Relaxed point defects in SiAs4Se8 (F-43m)

Each is one defect in a periodic cell, named by the atoms that it adds and removes. Nearby atoms may have rearranged, and its site needn't be the most stable one. Unless it was free, the lattice is the bulk crystal's, which may come from another functional.

One interstitial Se atom (As16Se33Si4, charge -1, atomic moments summing to 0.6 μB), relaxed in r2SCAN+rVV10:
53
Lattice="0 10.911 0 -10.911 0 0 0 0 10.911" pbc="T T T"
Si -5.91 5.01 0.123
Se -3.797 7.146 0.14
As -1.4 6.852 1.013
As -4.099 9.515 1.046
Se -7.32 3.615 1.098
Se -1.593 4.244 1.228
Se -6.679 9.335 1.248
Se -9.687 1.241 1.35
Se -9.557 6.657 1.344
Se -1.301 9.61 1.27
As -6.72 1.006 1.407
Se -4.264 1.388 1.354
As -9.956 4.189 1.395
Se -4.918 5.853 1.959
As -6.395 4.457 3.919
As -9.682 1.242 4.13
Se -1.293 1.31 4.148
Se -6.746 1.362 4.126
Se -9.546 4.158 4.11
Se -9.594 9.62 4.148
Se -1.301 6.806 4.199
Se -4.104 9.592 4.212
As -1.255 9.639 4.297
Se -6.67 6.865 4.434
Se -4.008 4.218 4.463
As -4.045 6.856 4.689
Si -5.457 0.049 5.446
Si -10.852 5.446 5.431
Se -9.577 1.337 6.719
As -1.211 1.325 6.708
As -9.573 9.71 6.704
Se -4.165 1.35 6.829
Se -6.801 4.109 6.824
Se -1.262 4.14 6.754
Se -9.549 6.74 6.813
Se -6.771 9.641 6.762
Se -1.277 9.628 6.797
As -4.332 4.088 6.935
As -6.843 6.582 6.898
Se -4.16 6.75 7.104
Se -1.141 6.804 9.478
Se -4.118 9.771 9.504
Se -1.362 1.34 9.575
As -1.23 4.219 9.61
Se -9.571 9.559 9.577
As -6.708 9.682 9.636
Se -6.855 1.235 9.698
Se -9.679 4.062 9.689
Se -4.289 4.123 9.748
As -4.317 1.432 9.777
As -9.472 6.597 9.774
Se -6.788 6.643 9.768
Si -0.007 10.909 10.837

One interstitial Si atom (As16Se32Si5, charge +4), loosely relaxed in r2SCAN+rVV10:
53
Lattice="0 10.911 0 -10.911 0 0 0 0 10.911" pbc="T T T"
Si -10.878 0.021 0.145
Si -5.437 5.488 0.146
Si -2.704 2.753 0.29
As -6.764 1.233 1.196
As -9.573 4.251 1.191
As -1.203 6.802 1.188
As -4.228 9.598 1.194
Se -9.583 6.785 1.298
Se -6.769 9.6 1.312
Se -9.503 1.324 1.411
Se -6.846 4.164 1.37
Se -4.132 6.865 1.411
Se -1.292 9.522 1.369
Se -4.052 1.402 1.603
Se -1.411 4.048 1.687
Se -6.864 1.262 4.086
Se -9.562 4.149 4.086
Se -1.307 6.806 4.086
Se -4.194 9.503 4.086
Se -1.31 1.287 4.185
Se -4.169 4.146 4.185
As -6.784 4.215 4.233
Se -6.775 6.76 4.171
Se -9.608 9.593 4.171
As -1.241 9.582 4.233
As -9.615 1.222 4.257
As -4.235 6.753 4.258
Si -10.769 5.599 5.371
Si -5.602 10.765 5.357
As -1.205 1.157 6.624
As -4.299 4.252 6.624
Se -4.252 1.205 6.683
Se -1.212 4.245 6.708
As -6.742 6.724 6.686
As -9.642 9.626 6.686
Se -9.607 1.29 6.78
Se -6.812 4.131 6.779
Se -9.52 6.848 6.785
Se -4.167 6.76 6.78
Se -6.855 9.513 6.769
Se -1.325 9.556 6.778
As -4.464 0.991 9.138
As -0.963 4.495 9.158
Se -6.886 1.165 9.495
Se -9.43 4.331 9.491
Se -1.125 6.94 9.49
Se -4.292 9.48 9.494
Se -6.684 6.699 9.601
Se -9.669 9.684 9.601
As -9.491 6.873 9.685
As -6.856 9.515 9.685
Se -1.367 1.405 9.781
Se -4.053 4.089 9.781

One interstitial Si atom (As16Se32Si5, charge +3, atomic moments summing to 0.6 μB), relaxed in r2SCAN+rVV10:
53
Lattice="0 10.911 0 -10.911 0 0 0 0 10.911" pbc="T T T"
Si -2.662 2.794 0.099
Si -5.502 5.541 0.14
Si -10.826 10.866 0.14
As -6.738 1.257 1.15
As -4.201 9.627 1.149
As -9.603 4.231 1.189
As -1.224 6.768 1.188
Se -9.603 6.764 1.303
Se -6.75 9.619 1.288
Se -9.481 1.279 1.417
Se -6.872 4.199 1.386
Se -4.178 6.886 1.416
Se -1.258 9.496 1.386
Se -4.027 1.429 1.461
Se -1.424 4.034 1.613
Se -6.848 1.274 4.11
Se -9.571 4.135 4.123
Se -1.321 6.797 4.124
Se -4.183 9.519 4.11
Se -1.312 1.284 4.187
Se -4.173 4.145 4.187
As -6.775 4.22 4.239
Se -6.784 6.774 4.167
Se -9.594 9.584 4.166
As -1.237 9.592 4.239
As -9.608 1.215 4.267
As -4.242 6.761 4.267
Si -10.797 5.571 5.394
Si -5.573 10.795 5.382
As -1.194 1.164 6.645
As -4.293 4.262 6.645
Se -4.232 1.224 6.728
Se -1.247 4.21 6.71
As -6.743 6.73 6.684
As -9.637 9.626 6.684
Se -9.593 1.296 6.796
Se -6.807 4.141 6.805
Se -9.542 6.825 6.804
Se -4.161 6.774 6.796
Se -6.838 9.53 6.769
Se -1.316 9.561 6.806
As -4.444 1.012 9.188
As -0.995 4.463 9.156
Se -6.854 1.265 9.502
Se -9.477 4.228 9.52
Se -1.228 6.892 9.52
Se -4.192 9.512 9.502
Se -6.783 6.785 9.624
Se -9.582 9.585 9.624
As -9.528 6.838 9.682
As -6.848 9.521 9.665
Se -1.284 1.306 9.757
Se -4.151 4.172 9.757

One interstitial As atom (As17Se32Si4, charge +5), loosely relaxed in r2SCAN+rVV10:
53
Lattice="0 10.911 0 -10.911 0 0 0 0 10.911" pbc="T T T"
Si -5.475 5.545 0.173
Si -10.819 10.895 0.171
As -2.683 2.773 0.293
As -6.793 1.197 1.208
As -9.529 4.296 1.222
As -1.157 6.851 1.211
As -4.264 9.568 1.205
Se -9.554 6.813 1.298
Se -6.789 9.58 1.309
Se -9.482 1.327 1.428
Se -6.848 4.169 1.377
Se -4.129 6.885 1.427
Se -1.287 9.523 1.376
Se -4.065 1.389 1.658
Se -1.388 4.075 1.792
Se -6.869 1.26 4.093
Se -9.58 4.138 4.066
Se -1.317 6.786 4.063
Se -4.198 9.5 4.092
Se -1.316 1.272 4.187
Se -4.182 4.143 4.188
As -6.775 4.2 4.228
Se -6.786 6.756 4.155
Se -9.614 9.58 4.156
As -1.258 9.591 4.229
As -9.608 1.204 4.266
As -4.25 6.762 4.267
Si -10.779 5.59 5.357
Si -5.609 10.759 5.37
As -1.192 1.131 6.631
As -4.326 4.268 6.632
Se -4.256 1.202 6.685
Se -1.212 4.245 6.71
As -6.765 6.718 6.651
As -9.651 9.604 6.653
Se -9.604 1.274 6.784
Se -6.831 4.126 6.773
Se -9.527 6.841 6.777
Se -4.183 6.766 6.784
Se -6.868 9.502 6.777
Se -1.333 9.537 6.774
As -4.467 0.986 9.12
As -0.943 4.515 9.14
Se -6.881 1.16 9.491
Se -9.423 4.352 9.48
Se -1.101 6.948 9.475
Se -4.296 9.483 9.489
Se -6.688 6.707 9.577
Se -9.657 9.679 9.577
Se -1.258 1.325 9.741
Se -4.134 4.195 9.742
As -9.478 6.881 9.669
As -6.858 9.512 9.662

One interstitial As atom (As17Se32Si4, charge +3), loosely relaxed in r2SCAN+rVV10:
53
Lattice="0 10.911 0 -10.911 0 0 0 0 10.911" pbc="T T T"
As -7.04 1.015 1.142
As -9.435 4.387 1.221
As -4.416 9.445 1.222
Se -9.449 1.338 1.267
Se -6.771 4.19 1.266
Se -1.247 4.308 1.317
As -1.167 6.716 1.274
Se -9.52 6.844 1.26
Se -4.158 6.847 1.297
Se -6.883 9.444 1.26
Se -1.26 9.789 1.275
As -1.906 1.268 1.424
Se -4.236 1.366 1.372
Se -9.561 4.116 4.139
Se -6.742 6.753 4.138
Se -6.83 1.288 4.18
As -6.682 4.215 4.207
Se -4.124 4.189 4.16
Se -1.303 6.785 4.151
Se -9.611 9.602 4.161
Se -4.163 9.58 4.197
Se -1.331 1.318 4.319
As -4.206 6.736 4.253
As -1.255 9.586 4.333
As -9.558 1.271 4.357
Si -10.87 5.444 5.441
Si -5.455 0.012 5.491
As -4.181 4.237 6.721
As -6.706 6.65 6.68
As -9.633 9.591 6.657
As -1.263 1.219 6.783
Se -9.579 1.286 6.805
Se -6.755 4.119 6.761
Se -1.278 4.149 6.794
Se -9.56 6.779 6.78
Se -4.135 6.768 6.761
Se -1.313 9.541 6.815
Se -6.788 9.551 6.778
Se -4.144 1.293 6.883
As -6.647 9.535 9.432
Se -6.801 1.269 9.532
As -9.633 6.699 9.548
Se -6.797 6.806 9.511
Se -9.517 9.538 9.485
As -4.351 1.265 9.61
Se -9.549 4.214 9.56
Se -4.135 4.157 9.6
As -1.21 4.35 9.6
Se -1.264 6.826 9.565
Se -4.149 9.594 9.592
Se -1.255 1.386 9.795
Si -5.47 5.519 10.846
Si -10.666 10.868 10.788

One interstitial As atom (As17Se32Si4, charge +4, atomic moments summing to 0.7 μB), loosely relaxed in r2SCAN+rVV10:
53
Lattice="0 10.911 0 -10.911 0 0 0 0 10.911" pbc="T T T"
Si -5.544 5.589 0.169
Si -10.777 10.824 0.168
As -6.683 1.264 1.211
As -4.194 9.683 1.211
As -9.629 4.227 1.279
As -1.228 6.743 1.277
Se -6.747 9.621 1.328
Se -9.491 1.288 1.425
Se -6.865 4.19 1.384
Se -9.6 6.767 1.357
Se -4.169 6.877 1.425
Se -1.266 9.503 1.384
Se -4.073 1.383 1.509
Se -1.382 4.076 1.731
Se -6.856 1.275 4.101
Se -9.577 4.127 4.119
Se -6.792 6.777 4.142
Se -1.329 6.791 4.12
Se -4.182 9.512 4.101
Se -9.591 9.576 4.142
As -9.615 1.195 4.239
Se -1.312 1.271 4.167
Se -4.186 4.145 4.168
As -6.767 4.21 4.212
As -4.262 6.754 4.24
As -1.247 9.6 4.213
Si -10.774 5.594 5.39
Si -5.576 10.792 5.376
As -1.179 1.127 6.635
As -4.33 4.278 6.635
As -6.755 6.74 6.65
As -9.627 9.614 6.649
Se -4.231 1.226 6.708
Se -1.226 4.231 6.716
Se -9.588 1.28 6.772
Se -6.826 4.141 6.778
Se -9.541 6.827 6.823
Se -4.178 6.779 6.772
Se -6.837 9.531 6.772
Se -1.316 9.541 6.779
As -0.974 4.483 9.127
As -4.442 1.015 9.156
Se -6.831 1.255 9.512
Se -9.505 4.227 9.54
Se -1.229 6.863 9.539
Se -4.202 9.536 9.512
Se -1.142 1.129 9.643
Se -4.328 4.314 9.643
Se -6.818 6.801 9.626
Se -9.566 9.55 9.625
As -6.816 9.553 9.71
As -9.537 6.829 9.754
As -2.596 2.861 10.907

One interstitial As atom (As17Se32Si4, charge +2, atomic moments summing to 0.6 μB), loosely relaxed in r2SCAN+rVV10:
53
Lattice="0 10.911 0 -10.911 0 0 0 0 10.911" pbc="T T T"
As -6.964 1.147 1.139
Se -9.498 1.338 1.218
As -9.503 4.325 1.2
Se -1.229 9.758 1.217
Se -4.266 1.309 1.348
Se -6.783 4.166 1.265
Se -1.285 4.246 1.294
As -1.236 6.658 1.279
Se -9.558 6.811 1.285
Se -4.163 6.794 1.313
Se -6.853 9.535 1.271
As -4.376 9.587 1.255
As -1.793 1.15 1.774
Se -9.573 4.123 4.142
Se -4.135 4.171 4.132
Se -6.75 6.771 4.13
Se -9.608 9.608 4.141
Se -6.846 1.315 4.166
As -6.704 4.216 4.199
As -4.222 6.709 4.217
Se -1.308 6.78 4.157
Se -4.18 9.589 4.184
As -9.609 1.263 4.327
Se -1.348 1.315 4.25
As -1.262 9.61 4.365
Si -5.463 0.049 5.471
Si -10.861 5.468 5.451
As -4.195 4.215 6.697
As -6.683 6.68 6.687
Se -4.129 6.771 6.746
As -9.559 9.58 6.661
Se -9.533 1.29 6.814
Se -6.759 4.13 6.758
Se -1.271 4.157 6.783
Se -9.557 6.784 6.796
Se -1.285 9.542 6.843
Se -6.772 9.578 6.77
As -1.151 1.178 6.95
Se -4.164 1.32 6.854
Se -6.816 1.29 9.529
Se -1.23 1.351 9.498
As -1.215 4.326 9.55
Se -6.796 6.789 9.543
Se -9.513 9.531 9.488
As -6.66 9.578 9.513
As -4.331 1.276 9.629
Se -4.144 4.132 9.581
Se -9.553 4.205 9.55
As -9.643 6.71 9.618
Se -1.287 6.813 9.572
Se -4.15 9.612 9.604
Si -10.728 0.017 10.719
Si -5.455 5.49 10.86

Se in place of one Si atom (As16Se33Si3, charge +2), loosely relaxed in r2SCAN+rVV10:
52
Lattice="0 10.911 0 -10.911 0 0 0 0 10.911" pbc="T T T"
Se -10.888 0.026 0.003
As -6.673 1.289 1.257
Se -4.14 1.305 1.291
As -9.623 4.24 1.258
Se -6.742 4.166 1.316
Se -1.304 4.165 1.302
As -1.267 6.697 1.264
Se -9.606 6.771 1.291
Se -4.143 6.768 1.339
Se -6.748 9.608 1.305
As -4.216 9.645 1.265
Se -1.369 9.547 1.369
Se -9.524 1.379 1.472
Se -6.795 1.318 4.137
Se -9.596 4.117 4.135
Se -1.341 6.766 4.138
Se -4.148 9.571 4.139
Se -1.299 1.307 4.159
As -6.706 4.205 4.201
Se -4.154 4.163 4.151
As -4.22 6.692 4.215
Se -6.75 6.758 4.151
Se -9.607 9.614 4.164
As -1.268 9.647 4.218
As -9.652 1.263 4.257
Si -5.442 0.02 5.432
Si -10.893 5.471 5.43
As -1.267 1.281 6.693
As -4.209 4.204 6.705
Se -1.32 4.16 6.737
As -6.707 6.702 6.705
Se -4.156 6.756 6.749
As -9.632 9.646 6.693
Se -6.753 9.594 6.741
Se -9.608 1.304 6.786
Se -4.145 1.317 6.786
Se -6.77 4.142 6.765
Se -9.596 6.767 6.787
Se -1.311 9.604 6.754
Se -1.444 1.363 9.519
Se -9.549 9.47 9.535
Se -6.763 1.312 9.595
As -4.238 1.261 9.644
Se -4.139 4.118 9.591
Se -9.598 4.156 9.595
As -1.262 4.233 9.62
As -9.65 6.676 9.644
Se -6.792 6.769 9.591
Se -1.297 6.762 9.601
As -6.681 9.65 9.624
Se -4.153 9.613 9.603
Si -5.435 5.475 10.888

Se in place of one Si atom (As16Se33Si3, charge +1, atomic moments summing to 0.7 μB), loosely relaxed in r2SCAN+rVV10:
52
Lattice="0 10.911 0 -10.911 0 0 0 0 10.911" pbc="T T T"
As -6.686 1.287 1.259
Se -4.125 1.301 1.274
Se -1.298 4.144 1.296
As -9.626 4.227 1.258
Se -6.753 4.158 1.298
As -1.258 6.693 1.257
Se -9.61 6.786 1.274
Se -4.143 6.768 1.331
Se -6.767 9.613 1.298
As -4.219 9.655 1.257
Se -1.359 9.552 1.366
Se -9.497 1.409 1.532
Se -6.792 1.321 4.146
Se -1.28 1.298 4.141
Se -9.592 4.12 4.144
Se -4.155 4.161 4.15
Se -6.751 6.757 4.15
Se -1.334 6.766 4.139
Se -9.614 9.632 4.145
Se -4.147 9.579 4.14
As -6.709 4.202 4.196
As -4.213 6.699 4.207
As -1.26 9.654 4.22
As -9.648 1.266 4.255
Si -5.444 0.019 5.435
Si -10.893 5.47 5.434
As -1.267 1.28 6.704
As -4.203 4.202 6.706
As -6.71 6.709 6.706
Se -4.155 6.757 6.748
As -9.634 9.647 6.704
Se -9.624 1.289 6.822
Se -4.154 1.319 6.786
Se -6.766 4.147 6.76
Se -1.303 4.154 6.751
Se -9.593 6.759 6.786
Se -6.759 9.61 6.753
Se -1.305 9.609 6.771
Se -1.509 1.395 9.498
Se -9.52 9.407 9.508
Se -6.804 1.297 9.614
As -4.24 1.265 9.64
Se -9.613 4.111 9.611
Se -4.147 4.123 9.587
As -1.261 4.221 9.622
As -9.647 6.673 9.641
Se -6.788 6.763 9.587
Se -1.281 6.778 9.606
Se -4.137 9.63 9.606
As -6.692 9.651 9.625
Se -10.869 0.045 10.894
Si -5.437 5.473 10.888

Si in place of one Se atom (As16Se31Si5, charge -2), loosely relaxed in r2SCAN+rVV10:
52
Lattice="0 10.911 0 -10.911 0 0 0 0 10.911" pbc="T T T"
Si -5.446 5.462 0.068
As -7.076 1.199 1.213
As -9.707 3.83 1.213
Se -4.059 1.33 1.328
Si -9.557 1.352 1.335
Se -1.303 4.049 1.306
Se -6.772 4.135 1.343
As -1.106 6.688 1.306
Se -9.577 6.847 1.33
Se -6.858 9.603 1.305
Se -1.319 9.588 1.28
As -4.218 9.801 1.305
Se -4.148 6.76 1.366
As -9.709 1.198 3.807
Se -1.284 1.298 4.06
Se -6.804 1.376 4.143
Se -9.532 4.103 4.145
As -6.733 4.174 4.149
Se -4.141 4.164 4.142
Se -1.282 6.741 4.148
Se -6.743 6.766 4.142
Se -9.609 9.624 4.061
Se -4.166 9.626 4.147
As -4.211 6.696 4.186
As -1.253 9.654 4.2
Si -5.452 0.106 5.433
Si -10.802 5.455 5.434
As -1.097 1.31 6.701
Se -1.25 4.149 6.743
As -4.219 4.175 6.69
As -6.732 6.688 6.69
Se -4.151 6.756 6.741
Se -1.273 9.635 6.747
Se -6.758 9.656 6.741
As -9.596 9.809 6.701
Se -9.574 1.332 6.822
Se -4.176 1.375 6.773
Se -6.766 4.141 6.759
Se -9.532 6.731 6.774
Se -6.826 1.298 9.621
Se -1.358 1.279 9.554
Se -9.609 4.081 9.622
Se -4.159 4.137 9.627
As -1.244 4.199 9.639
Se -6.77 6.749 9.627
Se -1.249 6.738 9.643
Se -9.629 9.548 9.556
As -6.709 9.663 9.639
Se -4.17 9.658 9.642
As -4.204 1.309 9.81
As -9.597 6.702 9.811
Si -0.002 10.906 10.874

Si in place of one Se atom (As16Se31Si5, charge -1, atomic moments summing to 0.6 μB), loosely relaxed in r2SCAN+rVV10:
52
Lattice="0 10.911 0 -10.911 0 0 0 0 10.911" pbc="T T T"
Si -10.881 0.027 0.025
Si -5.466 5.44 0.015
As -6.974 1.24 1.192
As -9.668 3.933 1.192
Se -4.051 1.293 1.315
Se -6.819 4.088 1.289
Se -1.303 4.06 1.313
As -1.162 6.678 1.293
Se -9.615 6.856 1.316
Se -6.846 9.604 1.313
Se -1.32 9.587 1.291
As -4.229 9.745 1.293
Si -9.493 1.414 1.388
Se -4.179 6.728 1.35
As -9.69 1.217 3.843
Se -1.282 1.317 4.074
Se -6.791 1.368 4.111
Se -9.539 4.116 4.112
Se -4.131 4.159 4.141
Se -1.299 6.746 4.147
Se -6.748 6.776 4.141
Se -9.59 9.625 4.074
Se -4.161 9.608 4.146
As -6.728 4.179 4.197
As -4.211 6.696 4.211
As -1.244 9.663 4.222
Si -5.452 0.086 5.427
Si -10.821 5.455 5.428
As -1.082 1.317 6.692
Se -1.252 4.142 6.741
As -4.204 4.179 6.686
As -6.728 6.704 6.686
Se -4.138 6.77 6.746
Se -6.765 9.655 6.741
As -9.59 9.824 6.692
Se -4.174 1.359 6.777
Se -6.768 4.139 6.765
Se -9.548 6.733 6.777
Se -1.273 9.635 6.754
Se -9.567 1.339 6.871
Se -6.801 1.296 9.598
Se -1.34 1.289 9.61
Se -9.611 4.106 9.598
Se -4.17 4.095 9.618
Se -6.812 6.737 9.618
Se -1.295 6.734 9.628
Se -9.618 9.567 9.61
Se -4.173 9.613 9.628
As -1.252 4.18 9.654
As -6.727 9.654 9.655
As -4.185 1.247 9.764
As -9.66 6.722 9.765

Si in place of one As atom (As15Se32Si5, charge +1), loosely relaxed in r2SCAN+rVV10:
52
Lattice="0 10.911 0 -10.911 0 0 0 0 10.911" pbc="T T T"
Si -5.477 5.429 0.115
As -6.746 1.225 1.197
As -9.682 4.152 1.203
As -4.214 9.664 1.245
Se -9.618 1.287 1.312
Se -4.171 1.291 1.279
Se -1.327 4.12 1.272
Se -9.62 6.729 1.274
As -1.245 6.697 1.251
Se -6.791 9.575 1.275
Se -1.323 9.586 1.295
Se -4.168 6.744 1.411
Se -6.787 4.117 1.538
As -9.692 1.216 4.139
Se -1.317 1.259 4.12
Se -6.783 1.594 4.095
Se -9.312 4.121 4.101
Se -1.226 6.678 4.116
Se -9.648 9.589 4.121
Se -4.231 9.682 4.114
Se -4.254 4.177 4.19
Se -6.732 6.647 4.182
As -4.187 6.72 4.241
As -1.284 9.622 4.202
Si -6.676 4.223 4.297
Si -5.473 0.163 5.424
Si -10.743 5.433 5.424
Se -9.606 1.298 6.72
As -1.23 1.257 6.699
Se -1.215 4.121 6.678
Se -6.743 4.159 6.731
As -9.647 9.677 6.698
Se -6.785 9.69 6.677
Se -4.151 1.388 6.793
As -4.18 4.224 6.758
As -6.686 6.719 6.754
Se -9.514 6.754 6.791
Se -4.125 6.781 6.778
Se -1.312 9.591 6.761
Se -6.771 1.278 9.578
Se -1.357 1.293 9.576
Se -9.636 4.141 9.585
As -1.271 4.193 9.626
Se -1.295 6.745 9.602
Se -9.611 9.553 9.577
As -6.715 9.642 9.629
Se -4.159 9.605 9.595
As -4.207 1.24 9.662
Se -4.219 4.088 9.665
As -9.66 6.701 9.661
Se -6.817 6.689 9.665
Si -0.018 10.889 10.872

As in place of one Se atom (As17Se31Si4, charge -1), loosely relaxed in r2SCAN+rVV10:
52
Lattice="0 10.911 0 -10.911 0 0 0 0 10.911" pbc="T T T"
As -1.296 6.694 1.234
As -4.219 9.615 1.228
Se -9.61 1.303 1.333
As -6.69 1.267 1.262
Se -4.159 1.289 1.277
Se -1.319 4.135 1.299
As -9.648 4.221 1.266
Se -6.755 4.158 1.269
Se -9.625 6.754 1.279
Se -4.149 6.765 1.281
Se -6.776 9.595 1.296
Se -1.312 9.598 1.288
Se -6.789 1.29 4.145
Se -1.305 1.284 4.149
Se -1.342 6.756 4.12
Se -9.624 9.606 4.147
Se -4.153 9.564 4.115
As -9.66 1.255 4.226
Se -9.619 4.121 4.151
Se -4.127 4.199 4.174
Se -6.702 6.777 4.18
As -1.271 9.634 4.175
As -6.643 4.261 4.256
As -4.141 6.762 4.322
Si -0.01 5.469 5.45
Si -5.442 10.896 5.441
As -1.3 1.223 6.695
Se -9.628 1.284 6.745
As -9.683 9.615 6.693
Se -1.337 9.573 6.744
Se -4.138 1.248 6.791
Se -1.311 4.125 6.755
Se -6.726 4.185 6.777
As -4.132 4.333 6.759
Se -9.66 6.773 6.797
As -6.579 6.778 6.761
As -4.088 6.828 6.805
Se -6.785 9.599 6.751
As -4.221 1.222 9.62
Se -6.751 1.295 9.601
Se -1.343 1.298 9.593
Se -4.144 4.1 9.577
Se -9.618 4.158 9.605
As -1.268 4.181 9.638
As -9.688 6.689 9.622
Se -1.313 6.737 9.594
Se -6.812 6.766 9.579
Se -9.612 9.567 9.592
As -6.733 9.644 9.635
Se -4.173 9.599 9.587
Si -10.899 0.011 10.898
Si -5.44 5.47 10.859

As in place of one Si atom (As17Se32Si3, charge -1), relaxed in r2SCAN+rVV10:
52
Lattice="0 10.911 0 -10.911 0 0 0 0 10.911" pbc="T T T"
Se -4.133 1.33 1.242
As -1.196 6.735 1.194
Se -9.583 6.771 1.244
As -4.173 9.719 1.194
Se -1.235 9.671 1.24
As -6.764 1.267 1.253
As -9.647 4.146 1.252
Se -6.767 4.146 1.298
Se -1.315 4.159 1.311
Se -4.143 6.768 1.317
Se -6.747 9.599 1.312
Se -9.5 1.401 1.69
Se -1.242 1.328 4.133
Se -4.147 4.175 4.146
Se -6.739 6.766 4.145
Se -1.316 6.769 4.14
Se -4.143 9.599 4.14
Se -9.585 9.67 4.139
Se -6.783 1.33 4.163
Se -9.584 4.129 4.162
As -6.708 4.206 4.198
As -4.189 6.725 4.184
As -1.196 9.719 4.17
As -9.623 1.29 4.291
Si -5.445 0.014 5.444
Si -10.9 5.469 5.443
As -4.202 4.206 6.707
As -6.707 6.713 6.707
Se -4.147 6.766 6.736
Se -1.315 9.6 6.748
Se -4.165 1.33 6.783
As -1.26 1.268 6.765
Se -6.767 4.148 6.764
Se -1.302 4.147 6.765
Se -9.584 6.748 6.784
Se -6.766 9.613 6.766
As -9.648 9.657 6.764
Se -9.65 1.265 6.985
Se -1.688 1.407 9.495
Se -9.503 9.225 9.504
Se -6.984 1.266 9.646
As -4.284 1.293 9.62
Se -9.647 3.928 9.645
Se -4.164 4.13 9.581
As -1.256 4.146 9.64
As -9.622 6.624 9.621
Se -6.782 6.749 9.581
Se -1.244 6.775 9.582
As -6.762 9.659 9.642
Se -4.135 9.67 9.581
As -10.756 0.148 10.765
Si -5.444 5.468 10.898

As in place of one Si atom (As33Se64Si7, charge +1), relaxed in r2SCAN+rVV10:
104
Lattice="-10.911 0 10.911 0 10.911 10.911 -10.911 10.911 0" pbc="T T T"
Se -6.771 6.756 4.147
Se -4.157 4.148 4.157
As -6.709 4.202 4.208
As -4.21 6.699 4.209
As -12.169 9.65 4.243
Se -9.612 9.606 4.169
Se -12.221 12.208 4.159
As -9.655 12.162 4.244
Si -5.458 10.891 5.46
Si -10.915 16.349 5.46
As -4.208 4.203 6.708
As -6.71 6.701 6.71
As -9.653 9.649 6.715
As -12.174 12.167 6.718
Se -6.759 4.149 6.761
Se -9.601 6.77 6.776
Se -4.149 6.753 6.77
Se -12.216 9.603 6.773
Se -6.79 9.595 6.787
Se -15.057 12.227 6.775
Se -9.6 12.212 6.778
Se -12.246 15.051 6.787
Se -9.615 4.159 9.615
Se -12.231 6.762 9.598
Se -6.774 6.766 9.6
Se -15.059 9.602 9.612
Se -9.592 9.597 9.588
Se -4.168 9.607 9.613
Se -17.672 12.208 9.608
Se -12.227 12.221 9.605
Se -6.778 12.215 9.597
Se -15.043 15.05 9.582
Se -9.61 15.051 9.611
Se -12.223 17.657 9.606
As -12.171 4.235 9.656
As -9.656 6.706 9.655
As -6.716 9.649 9.653
As -17.588 9.65 9.658
As -15.114 12.165 9.656
As -4.244 12.163 9.654
As -12.173 15.107 9.654
As -9.656 17.577 9.656
Si -10.915 10.896 10.916
Si -16.369 16.349 10.914
Si -5.458 16.349 10.918
As -10.915 21.802 10.917
Se -12.212 4.16 12.212
As -9.658 4.235 12.169
As -12.176 6.708 12.175
Se -15.057 6.77 12.231
Se -9.602 6.761 12.229
Se -17.662 9.608 12.215
As -15.115 9.649 12.174
Se -12.243 9.599 12.239
Se -6.772 9.604 12.217
As -4.244 9.651 12.168
As -17.588 12.165 12.175
Se -15.055 12.212 12.231
Se -9.606 12.225 12.227
As -6.718 12.167 12.173
Se -4.162 12.206 12.219
Se -17.697 15.055 12.237
Se -12.217 15.051 12.219
As -9.655 15.108 12.172
Se -6.789 15.051 12.243
As -12.174 17.578 12.174
Se -15.062 17.678 12.225
Se -9.608 17.655 12.222
Se -20.486 12.262 12.26
Se -12.287 20.48 12.284
Se -15.043 9.594 15.038
Se -9.586 15.05 15.039
Se -20.503 15.055 15.042
Se -15.046 20.512 15.042
Se -12.229 6.766 15.055
As -12.175 9.648 15.113
Se -9.612 9.602 15.057
Se -17.679 12.216 15.061
Se -12.232 12.215 15.052
As -9.657 12.165 15.112
Se -6.774 12.222 15.056
As -17.621 15.115 15.117
Se -15.069 15.062 15.069
As -15.119 17.613 15.118
Se -17.68 17.667 15.059
Se -12.223 17.673 15.062
Si -10.911 16.349 16.372
Si -16.369 21.806 16.371
As -9.66 9.652 17.585
As -12.176 12.165 17.586
As -15.118 15.115 17.619
As -17.622 17.616 17.621
Se -12.214 9.609 17.661
Se -15.062 12.221 17.68
Se -9.61 12.206 17.669
Se -17.668 15.064 17.669
Se -12.239 15.056 17.694
Se -20.518 17.678 17.681
Se -15.062 17.664 17.679
Se -17.698 20.513 17.695
Se -12.257 12.256 20.483
Se -15.047 15.055 20.499
Se -17.679 17.673 20.517
Se -20.461 20.479 20.453
